Relaxed structures: R-3m KYS2(10-14) on P3221 SiO2(10-10)

3 cells of KYS2(10-14) on 4 of SiO2(10-10), with [12-3-1] along [1-210]; the film is strained by +2.9% and −2.2% in the plane and −0.1% along its normal. The learned potential PET-MAD placed the film on the substrate, for up to three pairs of terminations. DFT then relaxed up to 6 Å on each side of the interface, with the rest of the substrate held and the rest of the film rigid, and the same atoms of each slab alone.

The interface (21 K, 120 O, 42 S, 60 Si and 21 Y atoms), relaxed in r2SCAN+rVV10:
264
Lattice="-9.748 0 0 -4.874 -10.7655 0 0 0 56" pbc="T T F"
O -10.149 -6.26 7.312
O -5.275 -6.26 7.312
O -5.275 -0.878 7.312
O -0.401 -0.878 7.312
Si -9.779 -7.012 8.564
Si -4.905 -7.012 8.564
Si -9.779 -1.629 8.564
Si -4.905 -1.629 8.564
O -10.487 -8.347 9.106
O -5.613 -8.347 9.106
O -10.487 -2.964 9.106
O -5.613 -2.964 9.106
O -8.673 -6.57 9.659
O -3.799 -6.57 9.659
O -8.673 -1.187 9.659
O -3.799 -1.187 9.659
O -12.494 -9.588 10.25
O -7.62 -9.588 10.25
O -7.62 -4.205 10.25
O -2.746 -4.205 10.25
Si -11.027 -8.972 10.495
Si -6.153 -8.972 10.495
Si -11.027 -3.589 10.495
Si -6.153 -3.589 10.495
Si -8.588 -5.385 10.771
Si -3.714 -5.385 10.771
Si -8.588 -0.003 10.771
Si -3.714 -0.003 10.771
O -10.067 -10.167 11.002
O -5.193 -10.167 11.002
O -10.067 -4.784 11.002
O -5.193 -4.784 11.002
O -11.06 -7.793 11.598
O -6.186 -7.793 11.598
O -6.186 -2.411 11.598
O -1.312 -2.411 11.598
O -8.052 -6.005 12.155
O -3.178 -6.005 12.155
O -8.052 -0.623 12.155
O -3.178 -0.623 12.155
Si -12.003 -7.187 12.758
Si -7.129 -7.187 12.758
Si -7.129 -1.804 12.758
Si -2.255 -1.804 12.758
O -12.946 -8.37 13.322
O -8.072 -8.37 13.322
O -8.072 -2.987 13.322
O -3.198 -2.987 13.322
O -11.078 -6.573 13.923
O -6.204 -6.573 13.923
O -6.204 -1.19 13.923
O -1.33 -1.19 13.923
O -10.093 -9.575 14.491
O -5.219 -9.575 14.491
O -10.093 -4.193 14.491
O -5.219 -4.193 14.491
Si -13.49 -8.971 14.717
Si -8.616 -8.971 14.717
Si -8.616 -3.588 14.717
Si -3.742 -3.588 14.717
Si -11.053 -5.383 15.017
Si -6.179 -5.383 15.017
Si -6.179 0 15.017
Si -1.305 0 15.017
O -12.53 -10.161 15.243
O -7.656 -10.161 15.243
O -7.656 -4.779 15.243
O -2.782 -4.779 15.243
O -8.641 -7.781 15.811
O -3.767 -7.781 15.811
O -8.641 -2.398 15.811
O -3.767 -2.398 15.811
O -10.51 -5.987 16.409
O -5.636 -5.987 16.409
O -5.636 -0.604 16.409
O -0.762 -0.604 16.409
Si -9.575 -7.177 16.977
Si -4.701 -7.177 16.977
Si -9.575 -1.794 16.977
Si -4.701 -1.794 16.977
O -10.51 -8.367 17.546
O -5.636 -8.367 17.546
O -10.51 -2.984 17.546
O -5.636 -2.984 17.546
O -8.641 -6.573 18.144
O -3.767 -6.573 18.144
O -8.641 -1.19 18.144
O -3.767 -1.19 18.144
O -12.53 -9.575 18.712
O -7.656 -9.575 18.712
O -7.656 -4.193 18.712
O -2.782 -4.193 18.712
Si -11.053 -8.971 18.938
Si -6.179 -8.971 18.938
Si -11.053 -3.588 18.938
Si -6.179 -3.588 18.938
Si -8.616 -5.383 19.238
Si -3.742 -5.383 19.238
Si -8.616 0 19.238
Si -3.742 0 19.238
O -10.093 -10.161 19.464
O -5.219 -10.161 19.464
O -10.093 -4.779 19.464
O -5.219 -4.779 19.464
O -11.078 -7.781 20.032
O -6.204 -7.781 20.032
O -6.204 -2.398 20.032
O -1.33 -2.398 20.032
O -8.073 -5.987 20.63
O -3.199 -5.987 20.63
O -8.073 -0.604 20.63
O -3.199 -0.604 20.63
Si -12.012 -7.177 21.198
Si -7.138 -7.177 21.198
Si -7.138 -1.794 21.198
Si -2.264 -1.794 21.198
O -12.947 -8.367 21.767
O -8.073 -8.367 21.767
O -8.073 -2.984 21.767
O -3.199 -2.984 21.767
O -11.078 -6.573 22.365
O -6.204 -6.573 22.365
O -6.204 -1.19 22.365
O -1.33 -1.19 22.365
O -10.093 -9.575 22.933
O -5.219 -9.575 22.933
O -10.093 -4.193 22.933
O -5.219 -4.193 22.933
Si -13.49 -8.971 23.159
Si -8.616 -8.971 23.159
Si -8.616 -3.588 23.159
Si -3.742 -3.588 23.159
Si -11.068 -5.367 23.43
Si -6.19 -5.357 23.428
Si -6.17 -0.033 23.487
Si -1.284 -0.041 23.498
O -12.506 -10.135 23.72
O -7.623 -10.139 23.712
O -7.676 -4.795 23.666
O -2.797 -4.786 23.673
O -8.711 -7.797 24.243
O -3.805 -7.761 24.197
O -3.725 -2.362 24.25
O -8.579 -2.354 24.262
O -10.517 -5.93 24.811
O -5.546 -5.817 24.808
O -5.728 -0.796 24.855
O -0.799 -0.794 24.872
Si -4.668 -7.036 25.329
Si -9.561 -7.068 25.388
Si -4.649 -1.856 25.501
Si -9.441 -1.816 25.556
O -5.821 -8.028 25.882
O -10.563 -8.079 26.159
O -5.076 -3.252 26.202
O -3.543 -6.54 26.343
O -8.436 -6.354 26.28
O -9.742 -3.257 26.274
O -4.001 -0.964 26.693
O -7.991 -9.366 26.807
O -8.893 -0.895 26.807
Si -6.624 -8.593 27.14
O -12.713 -9.399 27.187
O -11.247 -4.992 27.328
O -6.401 -5.016 27.441
Si -11.341 -8.597 27.471
Si -7.677 -5.924 27.624
Si -2.795 -5.884 27.601
Si -8.837 -10.457 27.678
Si -10.041 -3.99 27.708
Si -5.22 -3.905 27.718
Si -13.879 -10.362 27.792
O -5.589 -9.643 27.768
O -10.28 -9.716 28.085
O -7.128 -7.409 28.199
O -3.928 -4.909 28.245
O -11.871 -7.26 28.33
O -8.848 -5.045 28.417
O -10.335 -2.858 28.76
O -5.465 -2.809 28.79
S -3.023 -0.263 29.509
S -13.746 -10.443 29.932
K -6.035 -0.731 30.14
Y -10.206 -2.053 30.651
Y -7.196 -8.709 30.769
K -12.75 -7.305 30.827
S -6.168 -6.38 30.939
K -4.557 -3.785 30.863
Y -8.704 -5.349 31.024
S -9.646 -7.959 31.064
S -7.835 -2.936 31.123
S -11.302 -4.536 31.186
S -7.129 -9.168 33.442
S -10.522 -1.803 33.534
K -13.666 -9.902 33.639
Y -9.718 -8.047 33.79
S -8.789 -5.495 33.791
Y -11.324 -4.45 33.83
K -5.649 -6.245 33.896
S -10.607 -10.646 33.996
S -12.274 -7.066 34.021
S -4.149 -3.412 34.032
K -7.293 -2.663 33.958
Y -3.233 -0.884 34.016
S -9.723 -8.062 36.617
S -11.348 -4.473 36.617
S -3.225 -0.885 36.617
Y -10.661 -10.639 36.786
K -6.599 -8.846 36.786
Y -12.286 -7.05 36.786
K -8.223 -5.258 36.786
Y -4.163 -3.462 36.786
K -9.848 -1.669 36.786
S -13.224 -9.631 36.956
S -5.101 -6.042 36.956
S -6.725 -2.454 36.956
S -10.679 -10.637 39.553
S -12.304 -7.048 39.553
S -4.18 -3.46 39.553
Y -13.241 -9.626 39.721
K -9.179 -7.833 39.722
Y -5.118 -6.037 39.721
K -10.803 -4.244 39.722
Y -6.743 -2.449 39.721
K -2.68 -0.656 39.722
S -6.056 -8.618 39.891
S -7.681 -5.029 39.891
S -9.306 -1.441 39.891
S -13.259 -9.623 42.489
S -5.136 -6.035 42.489
S -6.76 -2.446 42.489
K -10.134 -10.408 42.657
Y -6.074 -8.612 42.657
K -11.759 -6.82 42.657
Y -7.698 -5.024 42.657
K -3.635 -3.231 42.657
Y -9.323 -1.435 42.657
S -8.636 -7.604 42.827
S -10.261 -4.016 42.827
S -2.138 -0.427 42.827
S -6.098 -8.622 45.439
S -7.723 -5.034 45.439
S -9.347 -1.445 45.439
K -12.756 -9.421 45.602
Y -8.636 -7.6 45.605
K -4.633 -5.832 45.602
Y -10.261 -4.011 45.605
K -6.258 -2.244 45.602
Y -2.138 -0.423 45.605
S -9.605 -10.193 45.664
S -11.229 -6.605 45.664
S -3.106 -3.016 45.664
Y -9.734 -10.247 48.309
Y -11.358 -6.658 48.309
Y -3.235 -3.07 48.309
S -8.769 -7.655 48.352
S -10.393 -4.067 48.352
S -2.27 -0.478 48.352
S -12.168 -9.181 48.678
K -5.588 -8.413 48.662
S -4.044 -5.593 48.678
K -7.213 -4.825 48.662
S -5.669 -2.004 48.678
K -8.837 -1.236 48.662

The strained slab of R-3m KYS2(10-14) alone (21 K, 42 S and 21 Y atoms), relaxed in r2SCAN+rVV10:
84
Lattice="-9.748 0 0 -4.874 -10.7655 0 0 0 32" pbc="T T F"
S -12.834 -8.676 7.044
K -6.261 -7.915 7.043
S -4.711 -5.088 7.045
K -7.884 -4.327 7.048
S -6.335 -1.499 7.044
K -9.511 -0.737 7.042
S -7.816 -10.74 7.364
Y -10.398 -9.739 7.422
S -9.441 -7.152 7.364
Y -12.023 -6.151 7.422
S -11.066 -3.563 7.364
Y -3.899 -2.562 7.422
Y -7.679 -10.681 10.122
S -10.269 -9.684 10.059
K -13.427 -8.909 10.128
Y -9.303 -7.092 10.122
S -11.894 -6.095 10.059
K -5.305 -5.32 10.127
Y -10.928 -3.503 10.123
S -3.771 -2.507 10.059
K -6.929 -1.733 10.127
S -6.768 -8.112 10.278
S -8.393 -4.524 10.278
S -10.017 -0.935 10.278
S -7.681 -10.68 12.898
S -9.306 -7.092 12.898
S -10.93 -3.503 12.898
K -10.806 -9.896 13.066
Y -6.743 -8.103 13.066
K -12.43 -6.307 13.066
Y -8.368 -4.514 13.066
K -4.307 -2.719 13.066
Y -9.992 -0.926 13.066
S -4.18 -9.111 13.236
S -5.805 -5.522 13.236
S -7.43 -1.934 13.236
S -6.726 -8.105 15.833
S -8.35 -4.516 15.833
S -9.975 -0.928 15.833
Y -4.163 -9.116 16.002
K -9.85 -7.32 16.002
Y -5.788 -5.528 16.002
K -1.727 -3.732 16.002
Y -7.412 -1.939 16.002
K -3.352 -0.143 16.002
S -11.348 -10.124 16.172
S -3.225 -6.536 16.172
S -4.85 -2.947 16.172
S -4.145 -9.118 18.769
S -5.77 -5.53 18.769
S -7.395 -1.941 18.769
Y -11.331 -10.13 18.937
K -7.27 -8.334 18.937
Y -3.208 -6.541 18.937
K -8.895 -4.745 18.937
Y -4.832 -2.953 18.937
K -0.772 -1.157 18.937
S -10.393 -7.549 19.107
S -2.269 -3.961 19.107
S -3.894 -0.372 19.107
S -11.306 -10.12 21.719
S -3.183 -6.531 21.719
S -4.808 -2.942 21.719
K -4.648 -9.321 21.882
S -7.8 -8.549 21.945
Y -10.393 -7.553 21.885
K -6.273 -5.732 21.882
S -9.425 -4.96 21.945
Y -2.269 -3.965 21.885
K -7.897 -2.144 21.882
S -1.301 -1.372 21.945
Y -3.894 -0.376 21.885
Y -7.671 -8.495 24.589
S -10.26 -7.498 24.633
Y -9.295 -4.907 24.589
S -2.137 -3.909 24.633
Y -1.172 -1.318 24.589
S -3.762 -0.321 24.633
K -11.816 -10.328 24.942
K -3.693 -6.74 24.942
K -5.318 -3.151 24.942
S -5.237 -9.561 24.958
S -6.861 -5.972 24.958
S -8.486 -2.384 24.958

The interface (21 K, 120 O, 42 S, 60 Si and 21 Y atoms), relaxed in r2SCAN+rVV10:
264
Lattice="-9.748 0 0 -4.874 -10.7655 0 0 0 53.76" pbc="T T F"
O -8.764 -6.82 7.04
O -3.89 -6.82 7.04
O -8.764 -1.437 7.04
O -3.89 -1.437 7.04
O -11.87 -10.005 7.278
O -6.995 -10.005 7.278
O -6.995 -4.622 7.278
O -2.122 -4.622 7.278
Si -8.28 -5.601 7.829
Si -3.406 -5.601 7.829
Si -8.28 -0.218 7.829
Si -3.406 -0.218 7.829
Si -10.784 -9.182 8.047
Si -5.91 -9.182 8.047
Si -10.784 -3.799 8.047
Si -5.91 -3.799 8.047
O -9.342 -9.734 8.135
O -4.468 -9.734 8.135
O -9.342 -4.351 8.135
O -4.468 -4.351 8.135
O -11.064 -7.963 8.991
O -6.19 -7.963 8.991
O -6.19 -2.581 8.991
O -1.316 -2.581 8.991
O -7.778 -5.902 9.393
O -2.904 -5.902 9.393
O -7.778 -0.52 9.393
O -2.904 -0.52 9.393
Si -11.986 -7.179 10.089
Si -7.112 -7.179 10.089
Si -7.112 -1.796 10.089
Si -2.238 -1.796 10.089
O -12.996 -8.296 10.664
O -8.122 -8.296 10.664
O -8.122 -2.913 10.664
O -3.248 -2.913 10.664
O -11.05 -6.605 11.275
O -6.176 -6.605 11.275
O -6.176 -1.223 11.275
O -1.302 -1.223 11.275
O -10.09 -9.585 11.798
O -5.216 -9.585 11.798
O -10.09 -4.202 11.798
O -5.216 -4.202 11.798
Si -13.493 -8.963 12.043
Si -8.619 -8.963 12.043
Si -8.619 -3.581 12.043
Si -3.745 -3.581 12.043
Si -11.053 -5.383 12.344
Si -6.179 -5.383 12.344
Si -6.179 0 12.344
Si -1.305 0 12.344
O -12.53 -10.161 12.57
O -7.656 -10.161 12.57
O -7.656 -4.779 12.57
O -2.782 -4.779 12.57
O -8.641 -7.781 13.138
O -3.767 -7.781 13.138
O -8.641 -2.398 13.138
O -3.767 -2.398 13.138
O -10.51 -5.987 13.736
O -5.636 -5.987 13.736
O -5.636 -0.604 13.736
O -0.762 -0.604 13.736
Si -9.575 -7.177 14.304
Si -4.701 -7.177 14.304
Si -9.575 -1.794 14.304
Si -4.701 -1.794 14.304
O -10.51 -8.367 14.873
O -5.636 -8.367 14.873
O -10.51 -2.984 14.873
O -5.636 -2.984 14.873
O -8.641 -6.573 15.471
O -3.767 -6.573 15.471
O -8.641 -1.19 15.471
O -3.767 -1.19 15.471
O -12.53 -9.575 16.039
O -7.656 -9.575 16.039
O -7.656 -4.193 16.039
O -2.782 -4.193 16.039
Si -11.053 -8.971 16.265
Si -6.179 -8.971 16.265
Si -11.053 -3.588 16.265
Si -6.179 -3.588 16.265
Si -8.616 -5.383 16.565
Si -3.742 -5.383 16.565
Si -8.616 0 16.565
Si -3.742 0 16.565
O -10.093 -10.161 16.791
O -5.219 -10.161 16.791
O -10.093 -4.779 16.791
O -5.219 -4.779 16.791
O -11.078 -7.781 17.359
O -6.204 -7.781 17.359
O -6.204 -2.398 17.359
O -1.33 -2.398 17.359
O -8.073 -5.987 17.957
O -3.199 -5.987 17.957
O -8.073 -0.604 17.957
O -3.199 -0.604 17.957
Si -12.012 -7.177 18.525
Si -7.138 -7.177 18.525
Si -7.138 -1.794 18.525
Si -2.264 -1.794 18.525
O -12.947 -8.367 19.094
O -8.073 -8.367 19.094
O -8.073 -2.984 19.094
O -3.199 -2.984 19.094
O -11.078 -6.573 19.692
O -6.204 -6.573 19.692
O -6.204 -1.19 19.692
O -1.33 -1.19 19.692
O -10.093 -9.575 20.26
O -5.219 -9.575 20.26
O -10.093 -4.193 20.26
O -5.219 -4.193 20.26
Si -13.49 -8.971 20.486
Si -8.616 -8.971 20.486
Si -8.616 -3.588 20.486
Si -3.742 -3.588 20.486
Si -11.053 -5.383 20.786
Si -6.179 -5.383 20.786
Si -6.179 0 20.786
Si -1.305 0 20.786
O -12.53 -10.161 21.012
O -7.656 -10.161 21.012
O -7.656 -4.779 21.012
O -2.782 -4.779 21.012
O -8.641 -7.781 21.58
O -3.767 -7.781 21.58
O -8.641 -2.398 21.58
O -3.767 -2.398 21.58
O -5.617 -5.987 22.167
O -10.476 -5.914 22.175
O -5.598 -0.636 22.182
O -0.754 -0.591 22.178
Si -9.664 -7.202 22.678
Si -9.663 -1.867 22.687
Si -4.667 -7.142 22.788
Si -4.761 -1.91 22.767
O -10.763 -8.35 22.961
O -10.633 -3.106 23.052
O -5.776 -3.124 23.155
O -5.616 -8.11 23.65
O -3.623 -6.483 23.839
O -12.713 -9.813 23.93
O -8.923 -6.708 24.021
O -8.839 -1.449 24.005
O -3.899 -1.612 24.109
Si -11.312 -9.098 24.263
O -7.696 -4.402 24.4
O -2.865 -4.157 24.396
Si -11.139 -3.529 24.517
O -7.551 -9.169 24.64
Si -6.262 -3.694 24.592
O -10.136 -10.089 24.763
Si -8.742 -0.06 24.82
Si -8.796 -5.408 24.977
Si -3.748 -5.351 24.985
Si -5.955 -8.737 25.149
O -5.357 -10.307 25.182
O -5.266 -4.85 25.169
O -10.191 -4.638 25.181
O -1.653 -2.187 25.391
Si -8.73 -9.799 25.489
O -11.553 -8.052 25.476
O -6.314 -2.425 25.596
Si -3.257 -1.837 25.602
O -4.476 -8.188 25.898
O -7.899 -0.36 26.182
O -3.36 -0.348 26.268
Si -12.828 -7.675 26.38
O -8.421 -6.034 26.429
O -3.104 -6.008 26.383
O -6.687 -8.016 26.616
O -9.159 -8.748 26.736
O -3.781 -2.816 26.741
Si -7.347 -1.831 26.706
Si -8.141 -7.483 27.067
O -8.513 -2.797 27.053
K -0.542 -1.02 27.524
S -12.433 -8.391 28.358
S -6.307 -1.285 28.565
Y -9.944 -9.64 28.849
K -7.915 -4.263 28.903
Y -3.871 -2.564 28.853
Y -12.141 -5.774 28.961
K -5.716 -8.19 29.082
S -8.708 -7.174 29.099
S -4.832 -5.083 29.082
S -11.037 -3.478 29.196
S -2.776 -0.012 29.271
S -10.242 -9.6 31.556
S -11.788 -6.151 31.624
S -3.798 -2.488 31.793
K -6.94 -1.717 31.759
Y -7.679 -10.737 31.936
K -13.353 -8.946 31.875
Y -10.973 -3.479 31.898
Y -9.213 -7.082 31.975
K -5.261 -5.282 32.014
S -6.708 -8.13 32.12
S -8.393 -4.52 32.087
S -10.001 -0.935 32.092
S -7.66 -10.687 34.676
S -9.284 -7.099 34.676
S -10.909 -3.51 34.676
K -10.784 -9.902 34.845
Y -6.722 -8.11 34.844
K -12.409 -6.314 34.845
Y -8.347 -4.521 34.844
K -4.286 -2.725 34.845
Y -9.971 -0.933 34.844
S -4.159 -9.118 35.014
S -5.784 -5.529 35.014
S -7.408 -1.941 35.014
S -6.704 -8.112 37.612
S -8.329 -4.524 37.612
S -9.953 -0.935 37.612
Y -4.142 -9.123 37.78
K -9.829 -7.327 37.78
Y -5.766 -5.535 37.78
K -1.706 -3.739 37.78
Y -7.391 -1.946 37.78
K -3.33 -0.15 37.78
S -11.327 -10.131 37.95
S -3.204 -6.543 37.95
S -4.828 -2.954 37.95
S -13.872 -9.125 40.547
S -5.749 -5.537 40.547
S -7.373 -1.948 40.547
Y -11.31 -10.137 40.715
K -7.249 -8.341 40.716
Y -3.186 -6.548 40.715
K -8.874 -4.752 40.716
Y -4.811 -2.96 40.715
K -0.75 -1.164 40.716
S -10.371 -7.556 40.886
S -2.248 -3.967 40.886
S -3.873 -0.379 40.886
S -11.285 -10.127 43.497
S -3.162 -6.538 43.497
S -4.786 -2.95 43.497
K -4.627 -9.328 43.661
S -7.779 -8.556 43.723
Y -10.371 -7.561 43.664
K -6.251 -5.74 43.661
S -9.403 -4.967 43.723
Y -2.248 -3.972 43.664
K -7.876 -2.151 43.661
S -1.28 -1.379 43.723
Y -3.873 -0.384 43.664
Y -7.649 -8.502 46.367
S -10.239 -7.505 46.411
Y -9.274 -4.914 46.367
S -2.115 -3.917 46.411
Y -1.151 -1.325 46.367
S -3.74 -0.328 46.411
K -11.795 -10.335 46.72
S -5.215 -9.568 46.737
K -3.672 -6.747 46.72
S -6.84 -5.979 46.737
K -5.296 -3.158 46.72
S -8.465 -2.391 46.737
